Relaxed point defects in BaLaSbO (P4/nmm)

Each is one defect in a periodic cell, named by the atoms that it adds and removes. Nearby atoms may have rearranged, and its site needn't be the most stable one. Unless it was free, the lattice is the bulk crystal's, which may come from another functional.

O in place of one Sb atom (Ba12La12O13Sb11, charge +1), loosely relaxed in r2SCAN+rVV10:
48
Lattice="-4.8974 9.7947 0 -4.8974 -4.8974 -9.564 -4.8974 -4.8974 9.564" pbc="T T T"
O -8.573 1.254 -8.469
Sb -6.148 -1.171 -6.648
Sb -6.111 -6.089 -6.55
La -8.563 1.257 -6.274
La -3.697 -3.551 -6.178
O -3.655 -2.48 -3.793
La -5.682 -1.369 -3.337
La -11.075 -1.25 -3.222
La -11.271 3.388 -3.241
La -5.926 3.443 -3.239
Sb -8.495 -3.725 -2.922
Sb -8.566 1.256 -2.916
Sb -3.607 1.272 -2.885
O -5.932 -1.356 -1.117
O -10.977 3.681 -1.101
O -6.191 3.692 -1.093
O -6.282 8.404 -1.081
O -11.038 -1.237 -1.038
Ba -8.497 -1.217 -0.171
Ba -6.161 -3.721 0.021
Ba -13.555 -1.223 -0.019
Ba -6.079 1.175 0.004
Ba -1.221 1.19 0.014
Ba -8.587 3.547 0.001
Ba -3.649 3.68 0.039
Ba -8.587 -6.134 0.052
Ba -11.026 -3.646 0.056
Ba -11.067 1.165 0.117
Ba -6.075 6.05 0.081
Ba -3.655 -1.207 0.167
O -8.566 6.071 0.973
O -8.574 -3.631 1.059
O -8.554 1.165 1.057
O -3.663 1.25 1.098
O -8.603 -8.544 1.168
Sb -6.104 -1.242 2.949
Sb -10.995 3.687 2.902
Sb -11.053 -1.178 2.995
Sb -6.128 3.653 2.953
La -8.541 -3.619 3.221
La -8.611 6.025 3.204
La -8.557 1.181 3.25
La -3.646 1.28 3.293
La -6.503 -6.297 6.257
La -6.114 -1.201 6.363
Sb -8.634 1.168 6.644
Sb -8.648 6.034 6.644
O -6.115 -1.24 8.55

O in place of one Ba atom (Ba11La12O13Sb12, charge -2), loosely relaxed in r2SCAN+rVV10:
48
Lattice="-4.8974 9.7947 0 -4.8974 -4.8974 -9.564 -4.8974 -4.8974 9.564" pbc="T T T"
O -8.484 1.217 -8.512
Sb -6.114 -1.217 -6.581
Sb -11.031 3.622 -6.613
La -8.505 1.236 -6.345
La -8.458 6.115 -6.153
La -10.917 -1.267 -3.274
La -10.914 3.703 -3.284
La -6.127 -1.184 -3.203
La -6.093 3.661 -3.165
Sb -8.523 -3.676 -2.955
Sb -8.507 1.24 -2.965
Sb -3.63 1.219 -2.905
Sb -3.628 -3.628 -2.832
O -8.707 -8.624 -1.274
O -6.096 -5.983 -1.165
O -10.98 -1.386 -1.156
O -6.146 -1.171 -1.027
O -6.108 3.671 -0.995
O -6.042 8.577 -1.032
Ba -8.269 -6.453 0.04
Ba -10.882 -3.799 -0.019
Ba -6.218 -3.584 -0.015
Ba -3.648 -1.227 -0.013
Ba -8.784 -0.976 0.025
Ba -8.749 3.528 0.001
Ba -3.61 3.661 0.002
Ba -6.047 6.139 0.03
Ba -13.176 -1.012 0.064
Ba -6.09 1.239 0.077
Ba -1.165 1.189 0.107
O -8.58 6.098 1.026
O -8.554 -3.633 1.075
O -3.667 1.223 1.093
O -8.441 1.259 1.167
O -8.693 -8.601 1.378
Sb -6.075 3.691 2.927
Sb -6.09 -6.071 3.008
Sb -10.965 -1.266 3.028
Sb -6.083 -1.223 2.956
La -8.538 -3.671 3.231
La -8.559 6.107 3.161
La -3.641 1.205 3.269
La -8.61 1.251 3.283
La -6.109 -1.21 6.326
Sb -8.515 6.119 6.315
La -10.977 3.637 6.372
Sb -8.535 1.176 6.645
O -6.015 -1.305 8.49

O in place of one Ba atom (Ba11La12O13Sb12, charge -4), loosely relaxed in r2SCAN+rVV10:
48
Lattice="-4.8974 9.7947 0 -4.8974 -4.8974 -9.564 -4.8974 -4.8974 9.564" pbc="T T T"
O -8.483 1.194 -8.503
Sb -6.194 -6.174 -6.666
Sb -6.15 -1.251 -6.524
La -3.62 -3.608 -6.272
La -8.532 1.251 -6.335
La -5.94 -5.881 -3.411
La -6.239 -1.163 -3.185
La -6.102 3.709 -3.171
Sb -8.496 -3.725 -2.981
Sb -3.643 -3.546 -2.95
Sb -8.418 1.378 -3.017
La -11.144 -0.719 -2.869
Sb -3.768 1.229 -2.891
O -5.9 -5.782 -1.298
O -11.021 -2.038 -1.157
O -1.25 -1.217 -1.017
O -6.246 -1.146 -1.009
O -11.303 0.581 -1.045
O -6.153 3.697 -0.959
Ba -7.723 -7.204 -0.4
Ba -6.387 -3.564 -0.005
Ba -13.153 -1.205 0.009
Ba -3.744 -1.219 -0.03
Ba -9.118 -0.81 0.048
Ba -8.703 3.614 -0.013
Ba -3.697 3.684 -0.002
Ba -6.089 6.178 0.038
Ba -10.72 -4.102 0.091
Ba -6.176 1.219 0.099
Ba -1.246 1.19 0.074
O -3.758 -3.655 0.954
O -3.708 1.239 1.097
O -8.796 -8.787 1.24
O -8.593 -3.346 1.193
O -8.486 1.381 1.232
Sb -6.199 -6.043 2.917
Sb -6.134 -1.119 2.976
La -3.706 -3.628 3.144
Sb -11.046 -1.19 3.067
Sb -6.116 3.764 3.058
La -8.566 -3.575 3.296
La -3.74 1.286 3.296
La -8.62 1.355 3.344
Sb -4.05 -3.666 6.343
La -6.132 -1.204 6.326
La -6.137 -6.103 6.365
Sb -8.712 1.193 6.649
O -6.159 -1.419 8.464

O in place of one La atom (Ba12La11O13Sb12, charge +1), loosely relaxed in r2SCAN+rVV10:
48
Lattice="-4.8974 9.7947 0 -4.8974 -4.8974 -9.564 -4.8974 -4.8974 9.564" pbc="T T T"
O -8.406 1.137 -8.523
O -10.051 3.013 -7.495
Sb -6.121 -1.106 -6.632
La -8.65 1.501 -6.376
Sb -6.53 -5.912 -6.313
La -10.868 -1.205 -3.202
La -6.016 -1.233 -3.21
La -6.155 3.804 -3.212
La -10.807 3.815 -3.068
Sb -8.465 -3.668 -2.934
Sb -8.53 1.302 -2.909
Sb -3.629 1.262 -2.883
Sb -3.631 -3.628 -2.744
O -10.936 -1.166 -1.046
O -6.076 -1.178 -1.026
O -1.208 -1.13 -0.972
O -6.09 3.752 -1.028
O -10.962 3.696 -0.911
O -8.537 -8.535 -0.643
Ba -13.414 -1.291 -0.058
Ba -8.521 -6.004 -0.019
Ba -6.113 1.294 -0.039
Ba -3.647 3.742 -0.044
Ba -10.932 -3.643 0.056
Ba -6.042 -3.613 0.113
Ba -8.496 -1.187 0.056
Ba -3.687 -1.138 0.095
Ba -10.909 1.24 0.087
Ba -1.264 1.294 0.059
Ba -8.494 3.75 0.116
Ba -6.088 6.201 0.126
O -8.473 -3.601 1.118
O -8.478 1.278 1.131
O -3.744 1.339 1.1
O -3.622 -3.578 1.247
Sb -10.868 -1.237 2.941
Sb -5.999 -5.981 3.026
Sb -6.061 -1.137 3.017
Sb -6.179 3.837 3.012
La -8.535 -3.682 3.296
La -8.512 1.219 3.305
La -3.812 1.497 3.25
La -3.755 -3.674 3.362
La -6.151 -1.113 6.341
La -6.231 -6.189 6.411
Sb -8.53 1.299 6.667
Sb -3.608 -3.607 6.837
O -6.046 -1.212 8.502

O in place of one La atom (Ba12La11O13Sb12, charge +3), relaxed in r2SCAN+rVV10:
48
Lattice="-4.8974 9.7947 0 -4.8974 -4.8974 -9.564 -4.8974 -4.8974 9.564" pbc="T T T"
O -8.591 1.329 -8.432
Sb -6.431 -6.103 -6.578
O -9.228 3.845 -6.571
Sb -6.18 -1.053 -6.528
Sb -8.125 5.668 -6.336
La -8.639 1.471 -6.248
La -6.394 -6.22 -3.163
La -6.379 -0.949 -3.24
La -5.823 3.533 -3.197
La -11.027 -1.177 -3.141
Sb -8.62 1.394 -2.851
Sb -8.556 -3.59 -2.834
Sb -3.612 1.223 -2.831
O -6.064 -1.212 -1.098
O -1.282 -1.238 -1.051
O -6.172 3.78 -1.086
O -6.105 -6.005 -1.041
O -11.019 -1.155 -0.963
Ba -8.571 3.651 0.043
Ba -10.989 -3.628 0.112
Ba -6.204 -3.604 0.053
Ba -13.469 -1.197 0.113
Ba -8.542 -1.167 0.094
Ba -3.692 -1.09 0.05
Ba -10.982 1.272 0.096
Ba -6.089 1.298 0.102
Ba -3.641 3.772 0.117
Ba -6.087 6.15 0.068
Ba -8.57 -6.128 0.243
Ba -1.198 1.283 0.218
O -3.708 -3.641 0.943
O -8.53 1.264 1.129
O -3.661 1.333 1.145
O -8.559 -3.63 1.19
O -13.386 1.17 1.306
Sb -5.992 -1.187 3.021
Sb -10.847 -1.145 2.981
Sb -10.969 3.655 3.01
Sb -6.148 3.783 3.004
La -3.733 -3.729 3.179
La -8.465 1.307 3.319
La -3.717 1.452 3.339
La -8.489 -3.74 3.356
La -6.071 -1.154 6.448
La -10.786 3.893 6.386
Sb -8.577 1.258 6.708
Sb -3.672 -3.623 6.769
O -6.081 -1.201 8.629

O in place of one La atom (Ba12La11O13Sb12, charge -1), relaxed in r2SCAN+rVV10:
48
Lattice="-4.8974 9.7947 0 -4.8974 -4.8974 -9.564 -4.8974 -4.8974 9.564" pbc="T T T"
O -8.401 1.157 -8.577
O -10.1 2.955 -7.502
Sb -6.179 -1.044 -6.62
La -8.631 1.466 -6.418
Sb -6.489 -5.822 -6.332
La -6.022 -1.259 -3.27
La -6.154 3.791 -3.269
La -11.006 -1.103 -3.201
Sb -8.475 -3.661 -2.977
Sb -8.535 1.297 -2.951
La -10.94 3.693 -3.034
Sb -3.631 1.248 -2.938
Sb -8.543 6.142 -2.886
O -6.086 -1.17 -1.082
O -6.082 3.722 -1.084
O -10.925 -1.179 -1.045
O -1.213 -1.151 -0.969
O -10.971 3.705 -0.869
Ba -6.11 1.293 -0.071
Ba -3.62 3.723 -0.104
Ba -10.925 -3.635 -0.014
Ba -13.41 -1.162 0.035
Ba -8.516 -1.159 -0.004
Ba -3.67 -1.115 0.028
Ba -6.048 6.183 0.044
Ba -8.537 -6.131 0.12
Ba -6.067 -3.61 0.051
Ba -8.511 3.735 0.055
Ba -11.032 1.236 0.215
Ba -1.161 1.283 0.158
O -8.56 -8.543 0.749
O -8.472 -3.598 1.093
O -3.595 -3.552 1.093
O -8.482 1.284 1.105
O -3.743 1.352 1.067
Sb -6.06 -1.12 2.949
Sb -6.165 3.829 2.94
Sb -5.971 -5.952 3.006
Sb -10.842 -1.266 2.952
La -3.812 1.532 3.218
La -8.524 -3.693 3.27
La -3.717 -3.642 3.283
La -8.502 1.221 3.28
La -6.023 -1.224 6.349
La -6.124 -6.104 6.404
Sb -8.528 1.286 6.622
Sb -8.514 6.173 6.6
O -6.053 -1.197 8.513

O in place of one La atom (Ba12La11O13Sb12, charge -3), relaxed in r2SCAN+rVV10:
48
Lattice="-4.8974 9.7947 0 -4.8974 -4.8974 -9.564 -4.8974 -4.8974 9.564" pbc="T T T"
O -8.583 1.221 -8.43
Sb -6.263 -6.236 -6.559
Sb -6.273 -1.108 -6.52
La -8.583 1.253 -6.245
La -6.07 -1.27 -3.187
La -10.956 3.73 -3.186
La -6.173 3.718 -3.185
La -10.987 -1.229 -3.132
Sb -8.569 1.235 -2.85
Sb -3.671 1.213 -2.85
Sb -8.585 -3.657 -2.848
Sb -3.674 -3.674 -2.846
O -13.458 1.226 -1.183
O -6.176 -6.154 -1.003
O -11.047 -1.193 -0.962
O -6.135 -1.214 -0.987
O -6.107 3.663 -0.985
O -6.067 8.603 -1.006
Ba -3.638 -1.2 0.045
Ba -8.608 3.647 0.044
Ba -11.015 -3.674 0.118
Ba -6.148 -3.687 0.066
Ba -8.6 -1.189 0.084
Ba -6.119 1.224 0.085
Ba -3.642 3.644 0.084
Ba -6.096 6.134 0.067
Ba -8.576 -6.245 0.272
Ba -13.465 -1.102 0.266
Ba -11.163 1.236 0.369
Ba -1.084 1.209 0.354
O -8.555 -3.666 1.136
O -3.673 -3.674 1.058
O -8.529 1.22 1.163
O -3.71 1.23 1.159
O -8.573 -8.57 1.314
Sb -10.867 -1.341 3.044
Sb -6.115 -1.221 3.022
Sb -6.127 3.671 3.021
Sb -10.872 3.788 3.008
La -3.671 -3.67 3.235
La -8.553 -3.697 3.32
La -8.565 1.231 3.337
La -3.673 1.216 3.333
La -6.188 -6.183 6.375
Sb -3.676 -3.676 6.389
La -6.15 -1.215 6.43
Sb -8.556 1.212 6.716
O -6.091 -1.258 8.599

O in place of one La atom (Ba12La11O13Sb12, charge +2, atomic moments summing to 0.4 μB), loosely relaxed in r2SCAN+rVV10:
48
Lattice="-4.8974 9.7947 0 -4.8974 -4.8974 -9.564 -4.8974 -4.8974 9.564" pbc="T T T"
O -8.386 1.11 -8.476
O -10.055 3.016 -7.526
Sb -6.091 -1.15 -6.615
Sb -6.515 -5.898 -6.332
La -8.688 1.523 -6.348
La -10.879 -1.196 -3.199
La -6.099 -1.145 -3.202
La -6.088 3.733 -3.228
La -10.866 3.749 -3.057
Sb -8.473 -3.671 -2.916
Sb -3.647 -3.618 -2.893
Sb -8.522 1.292 -2.907
Sb -3.634 1.271 -2.869
O -10.933 -1.165 -1.041
O -6.07 -1.177 -1.024
O -1.219 -1.152 -1
O -6.104 3.766 -1.048
O -10.957 3.707 -0.902
O -13.436 1.253 -0.631
Ba -13.402 -1.292 -0.06
Ba -8.525 -6.015 0.016
Ba -6.113 1.302 -0.007
Ba -3.649 3.728 -0.031
Ba -10.93 -3.636 0.059
Ba -6.07 -3.603 0.093
Ba -8.503 -1.174 0.073
Ba -3.687 -1.118 0.087
Ba -10.918 1.237 0.105
Ba -1.25 1.277 0.075
Ba -8.497 3.733 0.109
Ba -6.055 6.19 0.104
O -8.478 -3.594 1.137
O -8.483 1.286 1.14
O -3.734 1.333 1.115
O -3.616 -3.57 1.171
Sb -5.999 -5.989 3.02
Sb -10.892 -1.216 2.965
Sb -6.051 -1.141 3.017
Sb -6.168 3.836 3.01
La -8.498 -3.667 3.315
La -3.736 -3.662 3.307
La -8.516 1.251 3.315
La -3.836 1.478 3.265
La -6.179 -6.129 6.383
La -6.147 -1.125 6.356
Sb -8.523 1.291 6.687
Sb -8.512 6.177 6.846
O -6.047 -1.219 8.524

O in place of one La atom (Ba12La11O13Sb12, charge -2, atomic moments summing to 0.5 μB), loosely relaxed in r2SCAN+rVV10:
48
Lattice="-4.8974 9.7947 0 -4.8974 -4.8974 -9.564 -4.8974 -4.8974 9.564" pbc="T T T"
O -8.384 1.15 -8.604
O -10.035 2.923 -7.505
Sb -6.199 -1.051 -6.613
Sb -6.508 -5.903 -6.363
La -8.586 1.447 -6.426
La -6.01 -1.256 -3.264
La -6.171 3.816 -3.258
La -11.006 -1.091 -3.208
La -10.936 3.71 -3.059
Sb -8.487 -3.661 -2.963
Sb -8.55 1.311 -2.959
Sb -3.62 1.249 -2.932
Sb -3.649 -3.628 -2.84
O -10.926 -1.176 -1.05
O -6.097 -1.159 -1.072
O -6.076 3.728 -1.075
O -1.209 -1.145 -0.972
O -6.083 -6.081 -0.888
Ba -6.114 1.298 -0.063
Ba -3.617 3.718 -0.09
Ba -10.917 -3.636 -0.014
Ba -13.405 -1.166 0.026
Ba -8.522 -1.154 0.008
Ba -3.671 -1.129 0.038
Ba -8.539 -6.13 0.139
Ba -6.069 -3.609 0.055
Ba -8.517 3.748 0.058
Ba -6.046 6.194 0.066
Ba -11.029 1.247 0.206
Ba -1.166 1.275 0.175
O -8.56 -8.549 0.715
O -8.474 -3.598 1.085
O -3.599 -3.562 1.093
O -8.481 1.286 1.099
O -3.752 1.342 1.067
Sb -10.828 -1.25 2.935
Sb -6.145 3.818 2.943
Sb -5.978 -5.96 2.992
Sb -6.079 -1.121 2.971
La -3.796 1.513 3.223
La -8.542 -3.653 3.266
La -3.737 -3.65 3.282
La -8.514 1.23 3.277
La -6.02 -1.228 6.349
La -6.135 -6.106 6.398
Sb -3.615 -3.613 6.611
Sb -8.526 1.296 6.612
O -6.053 -1.202 8.515

Sb in place of one O atom (Ba12La12O11Sb13, charge -1), relaxed in r2SCAN+rVV10:
48
Lattice="-4.8974 9.7947 0 -4.8974 -4.8974 -9.564 -4.8974 -4.8974 9.564" pbc="T T T"
O -8.564 1.165 -8.497
Sb -6.17 -6.155 -6.577
Sb -6.175 -1.194 -6.563
La -8.548 1.245 -6.311
La -8.603 6.058 -5.704
La -10.981 -1.251 -3.315
La -11.014 3.644 -3.278
La -6.14 -1.21 -3.22
La -6.095 3.655 -3.219
Sb -8.559 -3.62 -3
Sb -8.514 1.249 -2.975
Sb -3.724 1.203 -2.97
Sb -3.671 -3.671 -2.624
O -10.961 -1.28 -1.141
O -1.268 -1.254 -1.103
O -10.968 3.707 -1.104
O -6.13 -1.235 -1.026
O -6.11 3.685 -1.025
Ba -8.572 -5.861 -0.312
Ba -13.466 -1.457 -0.288
Ba -10.739 1.209 -0.239
Ba -1.487 1.239 -0.233
Ba -8.541 -1.25 0.017
Ba -6.119 1.223 0.011
Ba -3.698 3.699 0.014
Ba -11.021 -3.672 0.055
Ba -6.085 -3.686 0.093
Ba -3.694 -1.247 0.057
Ba -8.544 3.7 0.056
Ba -6.149 6.136 0.091
Sb -8.556 -8.54 1.107
O -8.574 -3.61 1.068
O -8.479 1.218 1.071
O -3.757 1.233 1.068
O -8.566 6.124 1.108
Sb -6.122 -1.23 2.929
Sb -6.12 3.678 2.93
Sb -10.973 -1.267 3.004
Sb -10.96 3.709 2.989
La -8.603 1.215 3.24
La -3.649 1.237 3.237
La -8.588 -3.716 3.253
La -8.573 6.117 3.308
La -6.165 -1.201 6.247
La -6.143 -6.115 6.282
Sb -8.578 1.178 6.575
Sb -8.566 6.123 6.58
O -6.179 -1.168 8.42

Sb in place of one Ba atom (Ba11La12O12Sb13, charge +1), relaxed in r2SCAN+rVV10:
48
Lattice="-4.8974 9.7947 0 -4.8974 -4.8974 -9.564 -4.8974 -4.8974 9.564" pbc="T T T"
O -8.533 1.257 -8.556
Sb -6.146 -6.118 -6.685
Sb -6.129 -1.203 -6.67
La -8.628 1.216 -6.408
La -3.957 -3.662 -6.136
La -10.996 -1.181 -3.269
La -6.177 -1.137 -3.274
La -11.055 3.617 -3.265
La -6.143 3.701 -3.207
Sb -8.571 -3.673 -3.025
Sb -3.673 1.223 -3.018
Sb -8.537 1.265 -3.021
Sb -3.652 -3.645 -2.936
O -6.135 -5.916 -1.158
O -11.016 -1.432 -1.159
O -6.172 -1.138 -1.101
O -6.153 3.657 -1.054
O -6.095 8.578 -1.051
Ba -8.413 -6.28 -0.11
Ba -10.945 -3.799 -0.083
Ba -6.19 -3.545 -0.083
Ba -3.686 -1.227 -0.076
Ba -13.316 -1.145 -0.097
Ba -8.743 -1.043 -0.099
Ba -8.74 3.564 -0.08
Ba -3.661 3.674 -0.073
Ba -6.147 1.244 0.026
Ba -1.183 1.201 0.017
Ba -6.127 6.11 -0.023
O -8.567 -3.677 1.013
O -3.659 1.22 0.991
O -8.605 6.083 1.012
O -13.295 1.205 1.235
Sb -11.06 1.22 1.229
O -8.66 1.239 1.235
Sb -6.095 -1.257 2.892
Sb -11.009 -1.112 2.933
Sb -11.025 3.552 2.932
Sb -6.081 3.674 2.888
La -8.566 -3.679 3.151
La -3.67 1.226 3.196
La -8.506 6.119 3.158
La -8.285 1.219 3.401
La -6.075 -1.313 6.289
La -10.999 3.64 6.36
Sb -8.607 6.074 6.54
Sb -8.597 1.185 6.629
O -6.074 -1.314 8.466

Sb in place of one Ba atom (Ba11La12O12Sb13, charge -1), relaxed in r2SCAN+rVV10:
48
Lattice="-4.8974 9.7947 0 -4.8974 -4.8974 -9.564 -4.8974 -4.8974 9.564" pbc="T T T"
O -8.547 1.213 -8.578
Sb -6.121 -1.241 -6.657
Sb -10.993 3.693 -6.673
La -8.617 1.194 -6.42
La -3.715 -3.562 -6.174
La -11.013 -1.218 -3.314
La -6.159 -1.153 -3.276
La -11.015 3.639 -3.293
La -6.166 3.683 -3.199
Sb -8.554 -3.69 -3.023
Sb -8.545 1.246 -3.028
Sb -3.701 1.248 -2.978
Sb -3.647 -3.624 -2.934
O -6.112 -5.894 -1.178
O -11.018 -1.551 -1.233
O -6.167 -1.136 -1.1
O -1.196 -1.19 -1.049
O -6.186 3.666 -1.04
Ba -8.333 -6.322 -0.075
Ba -6.188 -3.533 -0.055
Ba -13.285 -1.172 -0.124
Ba -3.676 -1.198 -0.077
Ba -8.771 -1.083 -0.146
Ba -3.677 3.65 -0.089
Ba -10.928 -3.851 -0.049
Ba -6.177 1.235 0.05
Ba -8.777 3.557 -0.033
Ba -6.137 6.13 -0.011
Ba -1.153 1.2 0.067
O -8.56 -3.67 0.993
O -3.705 -3.664 0.993
O -3.662 1.229 1.002
O -13.36 1.159 1.189
O -8.644 1.186 1.175
Sb -11.04 1.013 1.281
Sb -11.026 -1.352 2.928
Sb -6.122 -1.142 2.907
Sb -6.126 3.677 2.872
Sb -6.117 -5.841 3.03
La -8.513 -3.669 3.164
La -3.703 -3.632 3.169
La -3.673 1.216 3.204
La -8.539 1.284 3.369
La -6.094 -6.083 6.339
La -6.071 -1.299 6.296
Sb -8.616 1.163 6.617
Sb -8.557 6.107 6.566
O -6.059 -1.332 8.472

Sb in place of one Ba atom (Ba11La12O12Sb13, charge -3), relaxed in r2SCAN+rVV10:
48
Lattice="-4.8974 9.7947 0 -4.8974 -4.8974 -9.564 -4.8974 -4.8974 9.564" pbc="T T T"
O -8.536 1.159 -8.564
Sb -10.976 3.679 -6.677
Sb -6.085 -1.316 -6.642
La -8.546 1.186 -6.378
La -8.352 6.15 -6.278
La -11.042 -1.251 -3.323
La -6.156 -1.141 -3.278
La -10.991 3.692 -3.323
La -6.184 3.635 -3.188
Sb -8.565 -3.677 -3.036
Sb -3.624 -3.59 -2.971
Sb -8.598 1.211 -2.993
Sb -3.668 1.222 -2.909
O -6.107 -5.693 -1.258
O -11.032 -1.657 -1.257
O -6.17 -1.113 -1.104
O -6.19 3.645 -0.999
O -6.052 8.595 -1.004
Ba -8.282 -6.252 -0.079
Ba -3.654 -1.175 -0.075
Ba -8.858 -1.088 -0.078
Ba -3.689 3.62 -0.08
Ba -10.928 -3.903 -0.019
Ba -6.211 -3.45 -0.017
Ba -13.219 -1.184 -0.032
Ba -8.824 3.618 -0.029
Ba -6.12 6.12 0.013
Ba -6.212 1.232 0.071
Ba -1.127 1.209 0.072
Sb -11.027 1.221 0.886
O -8.571 -3.672 1.014
O -3.705 -3.616 0.994
O -3.67 1.222 1.024
O -13.384 1.208 1.08
O -8.636 1.235 1.091
Sb -6.156 -1.141 2.923
Sb -6.163 3.661 2.88
Sb -6.108 -5.811 3.127
Sb -11.034 -1.538 3.122
La -8.572 -3.672 3.211
La -3.697 -3.636 3.18
La -3.674 1.221 3.216
La -8.795 1.191 3.289
La -6.087 -1.311 6.285
La -10.952 3.704 6.372
Sb -8.619 1.137 6.586
Sb -8.539 6.129 6.57
O -6.068 -1.344 8.46

Sb in place of one Ba atom (Ba11La12O12Sb13, charge -2, atomic moments summing to 0.4 μB), relaxed in r2SCAN+rVV10:
48
Lattice="-4.8974 9.7947 0 -4.8974 -4.8974 -9.564 -4.8974 -4.8974 9.564" pbc="T T T"
O -8.535 1.193 -8.574
Sb -10.995 3.672 -6.687
Sb -6.109 -1.303 -6.646
La -8.544 1.193 -6.396
La -8.493 6.145 -6.214
La -11.026 -1.232 -3.32
La -6.162 -1.137 -3.273
La -11.005 3.675 -3.321
La -6.167 3.637 -3.207
Sb -8.573 -3.676 -3.033
Sb -8.579 1.225 -3.004
Sb -3.629 -3.601 -2.942
Sb -3.668 1.223 -2.943
O -6.113 -5.775 -1.233
O -11.027 -1.57 -1.229
O -6.177 -1.12 -1.097
O -6.176 3.646 -1.028
O -6.061 8.591 -1.028
Ba -8.32 -6.28 -0.103
Ba -13.245 -1.153 -0.057
Ba -3.664 -1.19 -0.08
Ba -8.825 -1.061 -0.094
Ba -8.791 3.598 -0.063
Ba -3.68 3.636 -0.078
Ba -10.931 -3.865 -0.039
Ba -6.207 -3.484 -0.038
Ba -6.12 6.118 -0.005
Ba -6.196 1.237 0.066
Ba -1.145 1.207 0.066
O -8.569 -3.677 0.999
O -3.705 -3.646 0.988
O -3.67 1.222 1.007
O -13.375 1.214 1.14
Sb -11.024 1.237 1.133
O -8.651 1.238 1.14
Sb -6.133 -1.156 2.924
Sb -6.141 3.669 2.884
Sb -6.113 -5.882 3.03
Sb -11.026 -1.492 3.045
La -8.57 -3.676 3.182
La -3.695 -3.648 3.163
La -3.672 1.222 3.204
La -8.652 1.18 3.345
La -6.081 -1.314 6.287
La -10.974 3.701 6.357
Sb -8.61 1.15 6.622
Sb -8.563 6.113 6.562
O -6.066 -1.333 8.464

Sb in place of one La atom (Ba12La11O12Sb13, charge -2), loosely relaxed in r2SCAN+rVV10:
48
Lattice="-4.8974 9.7947 0 -4.8974 -4.8974 -9.564 -4.8974 -4.8974 9.564" pbc="T T T"
O -8.587 1.328 -8.548
Sb -6.394 -6.103 -6.629
Sb -6.247 -1.032 -6.622
Sb -8.587 5.12 -6.476
La -8.543 1.519 -6.365
La -6.082 -1.256 -3.304
La -10.967 -1.148 -3.263
La -6.157 -6.102 -3.179
La -6.143 3.74 -3.235
Sb -8.576 1.281 -2.959
Sb -8.566 -3.658 -2.932
Sb -3.662 1.244 -2.934
Sb -8.601 6.081 -2.912
O -10.973 -1.198 -1.075
O -6.126 -1.197 -1.103
O -1.263 -1.22 -1.088
O -6.099 3.691 -1.054
O -6.185 -6.138 -0.994
Ba -13.469 -1.275 -0.198
Ba -10.963 -3.668 0.007
Ba -6.137 -3.682 0.001
Ba -8.526 -1.21 -0.019
Ba -3.714 -1.204 -0.026
Ba -6.108 1.261 -0.031
Ba -8.589 3.703 0.006
Ba -3.649 3.745 0.032
Ba -6.159 6.135 0.034
Ba -11.019 1.205 0.117
Ba -1.23 1.197 0.094
Ba -8.579 -6.249 0.274
O -8.549 -3.7 1.049
O -3.683 -3.618 1.035
O -8.538 1.243 1.029
O -3.691 1.282 1.039
O -13.468 0.957 1.061
Sb -10.727 -1.21 2.926
Sb -6.115 -1.17 2.948
Sb -6.135 3.747 2.925
Sb -10.883 3.794 2.922
La -3.723 -3.626 3.242
La -8.52 1.266 3.233
La -3.7 1.304 3.232
La -8.551 -3.672 3.252
La -6.216 -6.174 6.28
La -6.079 -1.237 6.374
Sb -8.55 1.222 6.606
Sb -3.674 -3.664 6.652
O -6.079 -1.235 8.559

Sb in place of one La atom (Ba12La11O12Sb13, charge -4), relaxed in r2SCAN+rVV10:
48
Lattice="-4.8974 9.7947 0 -4.8974 -4.8974 -9.564 -4.8974 -4.8974 9.564" pbc="T T T"
O -8.627 1.192 -8.517
Sb -6.233 -6.197 -6.647
Sb -6.287 -1.179 -6.626
La -8.62 1.203 -6.324
La -6.091 -1.262 -3.273
La -6.233 3.863 -3.324
La -6.145 -6.094 -3.239
La -11.079 -1.186 -3.209
Sb -8.614 -3.664 -2.933
Sb -3.692 1.209 -2.935
Sb -8.62 1.263 -2.937
Sb -3.809 -3.667 -2.769
O -6.195 -1.177 -1.07
O -6.16 3.709 -1.094
O -6.151 8.535 -1.094
O -6.188 -6.124 -1.047
O -11.038 -1.222 -1.024
Ba -11.047 -3.693 0.035
Ba -6.163 -3.668 0.005
Ba -13.507 -1.21 0.041
Ba -8.604 -1.21 0.012
Ba -3.715 -1.216 -0.019
Ba -6.175 1.266 -0.037
Ba -8.623 3.694 -0.001
Ba -3.707 3.67 -0.033
Ba -6.169 6.134 0.02
Ba -8.616 -6.159 0.083
Ba -11.081 1.237 0.1
Ba -1.254 1.183 0.054
O -8.646 -8.579 0.531
O -3.718 -3.659 1.022
O -8.585 -3.641 1.065
O -8.564 1.218 1.058
O -3.78 1.244 1.052
Sb -6.002 -5.806 2.945
Sb -6.16 3.696 2.946
Sb -10.93 -1.611 2.972
Sb -6.123 -1.183 2.952
La -3.681 -3.604 3.227
La -3.691 1.242 3.225
La -8.515 -3.696 3.258
La -8.612 1.213 3.267
Sb -11.774 1.13 3.515
La -6.117 -1.269 6.338
La -11.077 3.526 6.261
Sb -3.698 -3.692 6.527
Sb -8.519 1.219 6.672
O -6.143 -1.25 8.517
